Relaxed structures from a DFT study of an adatom of Sb on free-standing monolayer InSe

They can include metastable forms and reference structures, such as a clean host or a free molecule. Learned potentials proposed many of the starting structures, and made any amorphous part.

A slab (In72SbSe72, charge +2, net moment 1 μB), relaxed in rev-vdW-DF2:
145
Lattice="24.2958 0 0 -12.1479 21.0408 0 0 0 21" pbc="T T F"
Se 7.99 16.303 6.95
Se 12.219 16.335 7.004
Se -10.063 19.907 7.012
Se 10.132 19.949 7.005
Se 8.113 2.346 7.125
Se 12.155 2.342 7.139
Se 16.196 2.345 7.148
Se 0.011 2.392 7.085
Se 4.067 2.365 7.116
Se 10.13 5.848 7.138
Se -2.03 5.854 7.139
Se 2.027 5.861 7.128
Se 6.08 5.857 7.128
Se -4.055 9.348 7.147
Se -0.008 9.35 7.135
Se 4.043 9.349 7.13
Se 12.153 9.347 7.146
Se 8.099 9.35 7.132
Se -6.068 12.849 7.138
Se 2.007 12.848 7.123
Se 6.048 12.836 7.113
Se 10.117 12.841 7.125
Se -2.03 12.852 7.135
Se -8.046 16.348 7.084
Se -4.033 16.36 7.128
Se -0.005 16.361 7.13
Se 4.017 16.355 7.114
Se -6.041 19.875 7.116
Se -2.011 19.871 7.128
Se 2.024 19.873 7.133
Se 6.056 19.876 7.127
Se 20.237 2.357 7.157
Se 14.177 5.847 7.151
Se 18.22 5.846 7.154
Se 16.197 9.349 7.153
Se 14.185 12.841 7.155
In 10.076 17.507 7.992
In 0.061 0.033 8.267
In 12.146 14.028 8.338
In -10.064 17.571 8.265
In 8.098 21.038 8.341
In 4.097 0.028 8.375
In 8.128 0.015 8.417
In 12.147 0.008 8.428
In 16.167 0.014 8.43
In -2.013 3.529 8.418
In 2.048 3.534 8.409
In 6.101 3.525 8.417
In 10.132 3.512 8.429
In 14.164 3.512 8.441
In -4.052 7.019 8.443
In 0.002 7.022 8.428
In 4.056 7.018 8.426
In 8.104 7.009 8.427
In 12.148 7.003 8.44
In 16.194 7.012 8.448
In -6.071 10.515 8.442
In -2.027 10.519 8.433
In 2.017 10.515 8.424
In 6.065 10.501 8.421
In 10.12 10.487 8.428
In 14.175 10.489 8.448
In -8.073 14.027 8.415
In -4.041 14.025 8.428
In -0.009 14.023 8.425
In 4.022 14.012 8.405
In 8.066 14.013 8.359
In -6.038 17.541 8.408
In -2.017 17.538 8.426
In 2.003 17.536 8.422
In 6.045 17.513 8.36
In 18.196 3.525 8.45
In 9.906 17.409 10.771
In 0.206 0.097 11.069
In -9.936 17.664 11.068
In 8.133 0.016 11.225
In 12.139 0.007 11.237
In 16.135 0.017 11.24
In 4.14 0.052 11.193
In 20.029 0.087 11.171
In -2.018 3.513 11.222
In 2.054 3.536 11.22
In 6.105 3.529 11.226
In 10.13 3.511 11.239
In -0.001 7.016 11.237
In 4.055 7.017 11.235
In 8.1 7.003 11.237
In 12.147 7 11.25
In -2.027 10.519 11.241
In 2.015 10.514 11.233
In 6.062 10.501 11.229
In 10.107 10.459 11.238
In 12.115 13.795 11.168
In -8.09 14.03 11.22
In -4.047 14.025 11.236
In -0.01 14.022 11.233
In 4.021 14.011 11.212
In 8.06 13.988 11.176
In -6.034 17.544 11.219
In -2.019 17.538 11.235
In 2.002 17.533 11.23
In 6.021 17.52 11.177
In 14.16 3.513 11.251
In 18.188 3.532 11.26
In -4.049 7.016 11.251
In 16.193 7.012 11.258
In -6.072 10.52 11.25
In 14.177 10.478 11.258
Se 12.104 16.496 12.195
Se 10.215 19.767 12.196
Se 8.131 16.383 12.43
Se 0.015 2.309 12.495
Se 8.105 2.342 12.528
Se 12.145 2.336 12.539
Se 20.252 2.326 12.531
Se 4.068 2.353 12.51
Se -2.021 5.825 12.532
Se 2.026 5.845 12.529
Se 6.075 5.849 12.533
Se 10.12 5.844 12.539
Se 14.171 5.845 12.549
Se -0.004 9.346 12.533
Se 8.083 9.344 12.538
Se 12.14 9.346 12.549
Se -4.05 9.351 12.542
Se 4.043 9.352 12.53
Se 10.076 12.843 12.519
Se -6.089 12.872 12.531
Se -2.032 12.857 12.532
Se 2.018 12.855 12.525
Se 6.067 12.863 12.503
Se 14.164 12.869 12.529
Se -8.116 16.392 12.493
Se -4.049 16.366 12.529
Se -0.003 16.359 12.53
Se 4.05 16.357 12.503
Se 6.037 19.839 12.521
Se -10.073 19.9 12.483
Se -6.052 19.88 12.51
Se -2.02 19.871 12.533
Se 2.009 19.862 12.539
Se 16.188 2.334 12.55
Se 18.224 5.849 12.557
Se 16.201 9.353 12.556
Sb 11.144 18.122 14.05

A slab (In72SbSe72, charge +1, net moment 2 μB), relaxed in rev-vdW-DF2:
145
Lattice="24.2958 0 0 -12.1479 21.0408 0 0 0 21" pbc="T T F"
Se 0.009 2.377 6.703
Se 20.238 2.378 6.702
Se 2.029 5.854 6.75
Se 6.068 12.849 6.75
Se 8.068 16.337 6.702
Se 12.179 16.337 6.703
Se -10.084 19.859 6.704
Se 6.035 19.858 6.702
Se 10.124 19.872 6.745
Se 4.055 2.34 6.756
Se 8.101 2.338 6.754
Se 12.146 2.338 6.754
Se 16.192 2.341 6.757
Se 6.076 5.846 6.753
Se 10.124 5.844 6.755
Se 14.171 5.846 6.754
Se -2.025 5.855 6.752
Se 18.217 5.854 6.751
Se 8.098 9.348 6.753
Se 12.149 9.349 6.754
Se -4.049 9.355 6.753
Se 0 9.355 6.752
Se 4.048 9.352 6.753
Se 16.199 9.352 6.754
Se 14.179 12.849 6.751
Se -6.071 12.856 6.753
Se -2.025 12.858 6.753
Se 2.021 12.856 6.752
Se 10.124 12.852 6.756
Se -8.089 16.359 6.752
Se -4.046 16.363 6.753
Se -0.003 16.363 6.753
Se 4.04 16.359 6.751
Se -6.063 19.87 6.751
Se -2.024 19.87 6.754
Se 2.014 19.87 6.75
In 0.046 0.026 7.919
In 20.2 0.027 7.916
In 10.123 17.48 7.917
In 4.069 0.001 8.034
In 8.107 0.003 8.046
In 12.14 0.004 8.045
In 16.178 0.001 8.033
In -2.025 3.515 8.013
In 2.036 3.523 8.033
In 6.086 3.513 8.045
In 10.124 3.509 8.046
In 14.161 3.513 8.045
In 18.211 3.523 8.033
In -4.054 7.023 8.042
In 0.005 7.023 8.041
In 4.057 7.018 8.044
In 8.101 7.012 8.046
In 12.146 7.012 8.046
In 16.19 7.018 8.045
In -6.073 10.52 8.046
In -2.025 10.523 8.045
In 2.024 10.52 8.045
In 6.074 10.511 8.044
In 10.124 10.507 8.045
In 14.173 10.511 8.046
In -8.092 14.018 8.042
In -4.047 14.025 8.045
In -0.002 14.025 8.045
In 4.043 14.018 8.041
In 8.09 14.009 8.032
In 12.157 14.009 8.033
In -10.115 17.529 8.014
In -6.063 17.533 8.042
In -2.025 17.533 8.046
In 2.014 17.533 8.042
In 6.066 17.529 8.013
In 0.221 0.127 10.715
In 20.027 0.126 10.712
In 10.123 17.279 10.714
In 4.089 0.005 10.846
In 16.158 0.005 10.845
In -2.024 3.511 10.822
In 2.05 3.539 10.845
In 18.198 3.538 10.846
In -4.052 7.021 10.848
In 0.003 7.021 10.848
In -8.093 14.02 10.849
In 4.044 14.02 10.847
In 8.083 13.99 10.845
In 12.163 13.99 10.846
In -10.118 17.531 10.823
In -6.066 17.532 10.849
In 2.017 17.532 10.848
In 6.07 17.531 10.822
In 8.11 0.004 10.853
In 12.138 0.004 10.853
In 6.088 3.515 10.852
In 10.123 3.509 10.854
In 14.158 3.515 10.852
In 4.059 7.02 10.852
In 8.102 7.012 10.854
In 12.145 7.012 10.854
In 16.188 7.02 10.853
In -6.073 10.52 10.854
In -2.024 10.522 10.852
In 2.024 10.52 10.853
In 6.073 10.508 10.852
In 10.123 10.503 10.852
In 14.174 10.509 10.853
In -4.047 14.025 10.852
In -0.002 14.025 10.852
In -2.024 17.533 10.854
Se 10.123 19.872 11.701
Se 0.005 2.344 12.133
Se 4.052 2.339 12.135
Se 8.101 2.338 12.147
Se 12.146 2.338 12.147
Se 16.195 2.339 12.135
Se 20.243 2.343 12.132
Se -2.024 5.831 12.127
Se 6.075 5.846 12.147
Se 10.123 5.844 12.147
Se 14.172 5.846 12.147
Se 2.028 5.854 12.145
Se 18.22 5.854 12.146
Se 8.098 9.349 12.147
Se 12.149 9.349 12.147
Se -4.047 9.35 12.145
Se -0.001 9.35 12.144
Se 4.048 9.352 12.147
Se 16.199 9.352 12.148
Se -6.073 12.859 12.145
Se -2.024 12.858 12.145
Se 2.025 12.859 12.144
Se 6.067 12.851 12.145
Se 10.123 12.854 12.134
Se 14.18 12.851 12.146
Se -8.11 16.371 12.128
Se -4.05 16.363 12.145
Se 0.002 16.363 12.144
Se 4.061 16.371 12.127
Se 8.095 16.357 12.132
Se 12.151 16.358 12.132
Se -10.115 19.872 12.133
Se -6.064 19.869 12.146
Se -2.024 19.87 12.148
Se 2.016 19.869 12.146
Se 6.067 19.872 12.132
Sb 10.108 19.877 14.298

A slab (In72SbSe72, net moment 3 μB), relaxed in r2SCAN+rVV10:
145
Lattice="24.0428 0 0 -12.0214 20.8217 0 0 0 21" pbc="T T F"
Se 0 2.31 6.414
Se 4.006 2.319 6.402
Se 8.014 2.313 6.406
Se 12.022 2.313 6.406
Se 16.029 2.313 6.406
Se 20.037 2.319 6.402
Se -2.003 5.783 6.412
Se 2.003 5.783 6.412
Se 6.011 5.785 6.407
Se 10.018 5.784 6.406
Se 14.026 5.784 6.406
Se 18.033 5.785 6.407
Se -4.006 9.255 6.41
Se 0 9.254 6.411
Se 4.006 9.255 6.41
Se 8.013 9.254 6.407
Se 12.022 9.255 6.406
Se 16.03 9.254 6.407
Se -6.011 12.725 6.412
Se -2.003 12.724 6.411
Se 2.003 12.724 6.411
Se 6.011 12.725 6.412
Se 10.013 12.723 6.402
Se 14.03 12.723 6.402
Se -8.017 16.197 6.415
Se -4.008 16.194 6.412
Se 0 16.194 6.41
Se 4.008 16.194 6.412
Se 8.018 16.197 6.414
Se 12.022 16.197 6.416
Se -10.02 19.664 6.416
Se -6.006 19.661 6.402
Se -2.002 19.664 6.407
Se 2.003 19.664 6.407
Se 6.007 19.661 6.402
Se 10.02 19.664 6.416
In 0.001 -0.001 7.695
In 4.014 0.004 7.673
In 8.015 -0.001 7.681
In 12.022 0 7.682
In 16.028 -0.001 7.681
In 20.03 0.004 7.674
In -2.004 3.469 7.686
In 2.004 3.469 7.686
In 6.011 3.471 7.681
In 10.018 3.47 7.681
In 14.025 3.47 7.681
In 18.033 3.471 7.681
In -4.007 6.941 7.685
In 0 6.941 7.687
In 4.008 6.941 7.684
In 8.015 6.94 7.682
In 12.022 6.94 7.681
In 16.029 6.94 7.682
In -6.011 10.41 7.685
In -2.003 10.411 7.687
In 2.003 10.411 7.686
In 6.011 10.41 7.684
In 10.017 10.411 7.681
In 14.026 10.411 7.681
In -8.015 13.881 7.686
In -4.006 13.881 7.687
In 0 13.881 7.686
In 4.007 13.881 7.687
In 8.016 13.882 7.686
In 12.022 13.874 7.673
In -10.019 17.352 7.695
In -6.011 17.352 7.686
In -2.003 17.352 7.685
In 2.003 17.352 7.684
In 6.012 17.352 7.686
In 10.019 17.352 7.695
In 0 0.002 10.48
In 4.016 0.005 10.457
In 8.016 0 10.466
In 12.022 0 10.467
In 16.027 0 10.466
In 20.028 0.005 10.457
In -2.004 3.468 10.472
In 2.004 3.469 10.472
In 6.011 3.472 10.466
In 10.019 3.471 10.466
In 14.025 3.471 10.466
In 18.032 3.472 10.466
In -4.007 6.941 10.469
In 0 6.941 10.471
In 4.008 6.941 10.469
In 8.015 6.94 10.467
In 12.022 6.94 10.466
In 16.029 6.94 10.467
In -6.011 10.41 10.47
In -2.003 10.411 10.472
In 2.004 10.411 10.471
In 6.011 10.41 10.469
In 10.017 10.41 10.466
In 14.026 10.41 10.466
In -8.016 13.881 10.472
In -4.007 13.881 10.471
In 0 13.881 10.471
In 4.007 13.881 10.471
In 8.016 13.882 10.472
In 12.022 13.872 10.457
In 10.017 17.35 10.481
In -10.015 17.351 10.48
In -6.012 17.353 10.472
In -2.003 17.352 10.47
In 2.004 17.352 10.469
In 6.012 17.352 10.472
Se 4.011 2.313 11.743
Se 8.015 2.314 11.74
Se 12.022 2.314 11.742
Se 16.028 2.314 11.74
Se 20.033 2.313 11.743
Se -2.004 5.783 11.745
Se 2.005 5.783 11.745
Se 6.012 5.784 11.743
Se 10.018 5.784 11.742
Se 14.025 5.784 11.742
Se 18.031 5.784 11.743
Se -4.007 9.254 11.746
Se 0 9.254 11.747
Se 4.008 9.254 11.745
Se 8.015 9.253 11.743
Se 12.022 9.254 11.74
Se 16.028 9.253 11.743
Se -6.011 12.724 11.745
Se -2.003 12.724 11.747
Se 2.004 12.724 11.747
Se 6.012 12.724 11.745
Se 10.02 12.722 11.742
Se 14.023 12.722 11.743
Se -4.007 16.196 11.745
Se 0 16.195 11.745
Se 4.008 16.196 11.745
Se 12.022 16.183 11.749
Se -10.008 19.671 11.749
Se -6.009 19.668 11.743
Se -2.003 19.666 11.743
Se 2.003 19.666 11.743
Se 6.009 19.668 11.742
Se 10.008 19.671 11.749
Se 0 2.315 11.753
Se -8.013 16.194 11.752
Se 8.013 16.194 11.753
Sb 12.023 18.512 14.598

A slab (In72SbSe72, net moment 3 μB), relaxed in rev-vdW-DF2:
145
Lattice="24.2958 0 0 -12.1479 21.0408 0 0 0 21" pbc="T T F"
Se 0 2.335 6.574
Se 4.047 2.346 6.556
Se 8.098 2.338 6.559
Se 12.148 2.338 6.557
Se 16.198 2.338 6.559
Se 20.249 2.345 6.557
Se -2.023 5.843 6.567
Se 2.023 5.843 6.567
Se 6.074 5.846 6.559
Se 10.123 5.845 6.557
Se 14.173 5.845 6.558
Se 18.222 5.846 6.56
Se -4.049 9.352 6.564
Se 0 9.351 6.564
Se 4.049 9.352 6.563
Se 8.098 9.352 6.56
Se 12.148 9.352 6.559
Se 16.199 9.351 6.56
Se -6.075 12.86 6.567
Se -2.025 12.858 6.564
Se 2.025 12.858 6.564
Se 6.075 12.86 6.566
Se 10.116 12.857 6.557
Se 14.18 12.856 6.558
Se -8.101 16.367 6.575
Se -4.051 16.365 6.567
Se 0 16.364 6.563
Se 4.051 16.365 6.566
Se 8.101 16.366 6.575
Se 12.148 16.365 6.572
Se -10.123 19.872 6.573
Se -6.068 19.866 6.555
Se -2.024 19.871 6.559
Se 2.024 19.871 6.559
Se 6.069 19.867 6.555
Se 10.123 19.872 6.573
In 4.062 0.007 7.847
In 8.1 -0.001 7.848
In 12.148 0.001 7.848
In 16.197 -0.001 7.848
In 20.235 0.007 7.849
In 6.074 3.508 7.848
In 10.124 3.507 7.847
In 14.172 3.507 7.847
In 18.222 3.508 7.849
In 8.099 7.014 7.848
In 12.148 7.013 7.847
In 16.197 7.013 7.849
In 10.123 10.52 7.849
In 14.173 10.52 7.849
In 12.148 14.015 7.849
In -2.027 3.507 7.859
In 2.027 3.507 7.859
In -4.05 7.013 7.852
In 0 7.015 7.856
In 4.05 7.014 7.852
In -6.074 10.52 7.852
In -2.024 10.521 7.854
In 2.025 10.521 7.853
In 6.075 10.52 7.852
In -8.1 14.025 7.859
In -4.049 14.027 7.855
In 0 14.027 7.853
In 4.049 14.027 7.855
In 8.1 14.025 7.859
In -6.073 17.536 7.858
In -2.024 17.535 7.852
In 2.025 17.535 7.852
In 6.073 17.537 7.858
In 10.126 17.535 7.859
In 14.17 17.535 7.859
In -12.148 21.038 7.858
In 0 0.007 10.666
In 4.051 0 10.657
In 8.101 0 10.655
In 12.148 0 10.654
In 16.195 0 10.655
In 20.246 0 10.659
In 2.028 3.506 10.666
In 6.075 3.509 10.655
In 10.124 3.507 10.653
In 14.172 3.507 10.654
In 18.221 3.509 10.656
In 22.268 3.506 10.666
In -4.05 7.014 10.659
In 0 7.014 10.662
In 4.05 7.014 10.659
In 8.098 7.014 10.655
In 12.148 7.013 10.654
In 16.197 7.014 10.655
In -6.074 10.52 10.659
In -2.024 10.521 10.66
In 2.024 10.521 10.66
In 6.074 10.52 10.659
In 10.122 10.519 10.656
In 14.174 10.519 10.656
In -4.049 14.027 10.662
In 0 14.027 10.66
In 4.049 14.027 10.661
In 8.101 14.025 10.666
In 12.148 14.028 10.659
In 16.196 14.025 10.666
In -10.118 17.531 10.667
In -6.073 17.537 10.666
In -2.024 17.535 10.658
In 2.024 17.534 10.658
In 6.073 17.538 10.665
In 10.118 17.53 10.666
Se 4.055 2.34 11.95
Se 8.1 2.338 11.943
Se 12.148 2.338 11.943
Se 16.196 2.338 11.943
Se 20.241 2.34 11.95
Se 6.076 5.846 11.946
Se 10.123 5.844 11.943
Se 14.172 5.845 11.944
Se 18.221 5.846 11.947
Se 8.098 9.35 11.946
Se 16.198 9.35 11.947
Se -4.049 9.352 11.949
Se 4.049 9.351 11.948
Se 12.148 9.35 11.944
Se 2.024 12.858 11.95
Se 0 16.365 11.948
Se -2.023 19.873 11.946
Se 2.023 19.873 11.946
Se 0 2.338 11.96
Se -2.025 5.846 11.951
Se 2.026 5.846 11.951
Se 0 9.352 11.951
Se -6.073 12.857 11.951
Se -2.024 12.858 11.95
Se 6.073 12.857 11.951
Se 10.124 12.852 11.95
Se 14.172 12.852 11.95
Se -8.099 16.365 11.959
Se -4.048 16.365 11.951
Se 4.048 16.365 11.951
Se 8.099 16.366 11.958
Se 12.148 16.372 11.976
Se -10.129 19.869 11.974
Se -6.068 19.876 11.95
Se 6.069 19.876 11.951
Se 10.13 19.868 11.975
Sb 12.152 18.707 14.445

A slab (In72SbSe72, charge -1), relaxed in r2SCAN+rVV10:
145
Lattice="24.0428 0 0 -12.0214 20.8217 0 0 0 21" pbc="T T F"
Se 7.999 2.318 6.934
Se 12.021 2.314 6.94
Se 10.006 5.79 6.926
Se 14.024 5.783 6.938
Se 16.043 9.248 6.927
Se 12.01 9.265 6.933
Se 14.039 12.726 6.931
Se -6.007 19.652 6.932
Se -1.993 19.655 6.929
Se 3.98 2.323 6.979
Se 16.036 2.309 6.97
Se -2.005 5.732 7.045
Se 1.989 5.76 7.015
Se 5.997 5.787 6.954
Se 18.055 5.762 6.974
Se -3.992 9.225 6.988
Se 0.006 9.235 6.99
Se 4.007 9.255 6.974
Se 8.004 9.264 6.954
Se -5.999 12.719 6.958
Se -1.986 12.715 6.97
Se 2.023 12.73 6.991
Se 9.996 12.743 6.978
Se 6.025 12.751 7.016
Se -8.022 16.199 6.978
Se -3.997 16.188 6.959
Se 0.032 16.196 6.99
Se 4.051 16.222 7.048
Se 2.032 19.656 6.976
Se -0.023 2.247 7.14
Se 8.059 16.249 7.14
Se 11.98 16.23 7.111
Se -10.071 19.682 7.113
Se 20.052 2.171 7.35
Se 6.138 19.722 7.353
Se 10.014 19.666 7.39
In 4.033 0.002 8.243
In 5.998 3.47 8.23
In 10.009 3.474 8.2
In 14.024 3.471 8.226
In 8.007 6.945 8.217
In 12.014 6.946 8.2
In 16.035 6.936 8.21
In 10.012 10.422 8.229
In 14.032 10.408 8.196
In 18.036 10.4 8.228
In -8.011 13.877 8.235
In -3.996 13.875 8.235
In 12.033 13.856 8.242
In -6.007 17.351 8.235
In -1.994 17.354 8.229
In -4.003 20.817 8.197
In 0.004 20.818 8.212
In 15.992 0.036 8.32
In 1.993 3.451 8.322
In 17.986 3.481 8.318
In -0.005 6.928 8.292
In 4.001 6.939 8.25
In 20.036 6.917 8.29
In -1.995 10.403 8.255
In 2.008 10.409 8.256
In 6.011 10.418 8.25
In 0.011 13.878 8.256
In 4.016 13.893 8.293
In 8.026 13.902 8.322
In -10.003 17.341 8.328
In 2.024 17.363 8.293
In -1.969 3.469 8.43
In 6.029 17.321 8.433
In 0.048 0.009 8.603
In 10.035 17.304 8.602
In 8.112 20.764 8.842
In 4.107 0.001 11.013
In 8.033 0 10.98
In 11.978 0.003 10.995
In 5.999 3.474 11.015
In 10 3.482 10.983
In 13.999 3.485 11.013
In 4.006 6.944 11.034
In 8.007 6.945 11.001
In 12.002 6.949 10.982
In 16.004 6.973 10.993
In -1.996 10.411 11.039
In 2.008 10.41 11.04
In 6.009 10.413 11.034
In 10.009 10.418 11.013
In 14.037 10.391 10.979
In 18.033 10.404 11.012
In 12.074 13.789 11.012
In -7.997 13.857 11.023
In -3.993 13.873 11.018
In 0.004 13.875 11.04
In -5.982 17.348 11.023
In -1.998 17.354 11.014
In 15.875 0.04 11.081
In 1.987 3.457 11.108
In 17.921 3.578 11.079
In 0.003 6.95 11.078
In 20.024 6.943 11.079
In 4.001 13.876 11.079
In 8.021 13.907 11.108
In -9.952 17.311 11.104
In 1.996 17.362 11.082
In -1.995 3.516 11.203
In 5.976 17.323 11.206
In 10.065 17.379 11.413
In 12.014 20.773 11.415
In 19.945 0.047 11.692
Se 4.039 2.306 12.323
Se 8.016 2.312 12.263
Se 11.986 2.323 12.266
Se 2.024 5.808 12.339
Se 6.02 5.787 12.292
Se 10.011 5.788 12.268
Se 13.999 5.81 12.265
Se 8.017 9.245 12.292
Se -4.01 9.278 12.311
Se 0.008 9.275 12.328
Se 4.012 9.254 12.313
Se 12.023 9.252 12.262
Se 16.022 9.263 12.285
Se 14.079 12.649 12.301
Se -5.986 12.707 12.291
Se -2 12.723 12.31
Se 1.99 12.708 12.329
Se 6.002 12.698 12.338
Se 10.042 12.7 12.322
Se -7.924 16.142 12.329
Se -3.982 16.182 12.291
Se -0.023 16.186 12.312
Se -5.925 19.656 12.302
Se -2.019 19.666 12.286
Se 15.951 2.358 12.364
Se 19.909 2.608 12.435
Se -2.002 5.874 12.402
Se 17.964 5.888 12.352
Se 12.185 15.998 12.362
Se 3.931 16.149 12.405
Se -9.774 19.621 12.361
Se 5.685 19.627 12.441
Se 1.874 19.672 12.356
Se 0.024 2.404 12.493
Se 7.952 16.133 12.494
Sb 10.863 19.176 13.41
Se 8.749 20.386 14.074

A slab (In72SbSe72, charge -1), relaxed in rev-vdW-DF2:
145
Lattice="24.2958 0 0 -12.1479 21.0408 0 0 0 21" pbc="T T F"
Se 8.084 2.342 6.911
Se 12.149 2.339 6.917
Se 16.205 2.333 6.947
Se 6.061 5.847 6.931
Se 14.172 5.843 6.916
Se 18.245 5.822 6.95
Se 10.113 5.851 6.904
Se 16.211 9.344 6.905
Se 4.05 9.352 6.948
Se 8.09 9.361 6.931
Se 12.137 9.361 6.911
Se -2.007 12.849 6.944
Se -6.062 12.852 6.933
Se 14.186 12.859 6.908
Se -4.039 16.358 6.933
Se -6.07 19.859 6.907
Se -2.014 19.863 6.905
Se 4.023 2.347 6.953
Se -2.026 5.794 7.017
Se 2.011 5.821 6.989
Se -4.034 9.324 6.962
Se 0.006 9.332 6.964
Se 2.045 12.864 6.965
Se 6.088 12.884 6.988
Se 10.103 12.877 6.953
Se -8.105 16.368 6.951
Se 0.032 16.367 6.963
Se 4.092 16.392 7.02
Se 2.053 19.863 6.951
Se -0.023 2.273 7.106
Se 8.143 16.419 7.108
Se 12.107 16.4 7.078
Se -10.176 19.887 7.077
Se 20.263 2.194 7.312
Se 6.202 19.928 7.315
Se 10.119 19.873 7.349
In 4.071 -0.001 8.228
In 6.061 3.505 8.22
In 10.115 3.51 8.192
In 14.174 3.506 8.217
In 4.044 7.011 8.239
In 8.092 7.018 8.208
In 12.141 7.019 8.192
In 16.204 7.008 8.201
In -6.07 10.51 8.217
In -2.016 10.513 8.243
In 2.029 10.519 8.243
In 6.074 10.528 8.239
In 10.119 10.533 8.219
In 14.18 10.518 8.188
In -8.095 14.023 8.223
In -4.038 14.021 8.223
In 0.011 14.024 8.244
In 12.16 14.006 8.23
In -6.07 17.532 8.223
In -2.015 17.536 8.218
In -4.046 21.036 8.187
In 0.006 21.037 8.202
In 16.165 0.033 8.308
In 2.012 3.486 8.305
In 18.18 3.514 8.306
In -0.005 7 8.278
In 20.248 6.991 8.277
In 4.059 14.039 8.279
In 8.111 14.05 8.305
In -10.109 17.524 8.31
In 2.045 17.545 8.279
In -1.991 3.504 8.41
In 6.093 17.506 8.413
In 0.047 0.007 8.583
In 10.142 17.488 8.586
In 8.199 20.981 8.813
In 4.142 -0.002 11.02
In 8.115 -0.001 10.991
In 12.104 0.003 11.007
In 6.062 3.51 11.026
In 10.105 3.518 10.996
In 14.148 3.521 11.025
In 4.048 7.018 11.044
In 8.091 7.018 11.013
In 12.13 7.023 10.996
In 16.175 7.045 11.005
In -6.073 10.514 11.022
In -2.018 10.521 11.048
In 2.029 10.519 11.049
In 6.072 10.523 11.043
In 10.116 10.529 11.025
In 14.185 10.503 10.992
In 12.2 13.944 11.022
In -8.081 14.004 11.033
In -4.036 14.019 11.027
In 0.004 14.022 11.049
In -6.047 17.53 11.032
In -2.021 17.536 11.023
In 16.048 0.037 11.091
In 2.008 3.494 11.112
In 18.118 3.611 11.089
In 0.003 7.023 11.085
In 20.234 7.018 11.087
In 4.043 14.023 11.086
In 8.106 14.053 11.112
In -10.058 17.493 11.108
In 2.014 17.544 11.09
In -2.018 3.553 11.205
In 6.037 17.507 11.209
In 10.166 17.58 11.423
In 12.125 20.988 11.42
In 20.157 0.047 11.687
Se 4.078 2.328 12.344
Se 8.099 2.336 12.288
Se 12.113 2.347 12.292
Se 6.082 5.847 12.316
Se 10.116 5.849 12.294
Se 14.148 5.87 12.291
Se 8.101 9.344 12.316
Se -4.052 9.376 12.334
Se 4.053 9.352 12.336
Se 12.151 9.351 12.288
Se 16.191 9.36 12.309
Se -6.05 12.842 12.314
Se 10.148 12.837 12.344
Se 14.224 12.787 12.325
Se -2.022 12.857 12.333
Se -4.025 16.353 12.314
Se -0.024 16.356 12.335
Se -5.993 19.863 12.323
Se -2.042 19.873 12.309
Se 16.122 2.381 12.385
Se -2.024 5.933 12.421
Se 2.044 5.868 12.36
Se 18.156 5.946 12.374
Se 0.007 9.372 12.35
Se 2.011 12.843 12.351
Se 6.067 12.834 12.359
Se 12.308 16.177 12.387
Se -8.012 16.314 12.351
Se 3.973 16.321 12.424
Se -9.887 19.827 12.382
Se 1.898 19.879 12.377
Se 0.022 2.431 12.509
Se 20.125 2.626 12.464
Se 8.033 16.304 12.51
Se 5.755 19.835 12.467
Sb 10.989 19.376 13.45
Se 8.845 20.593 14.096
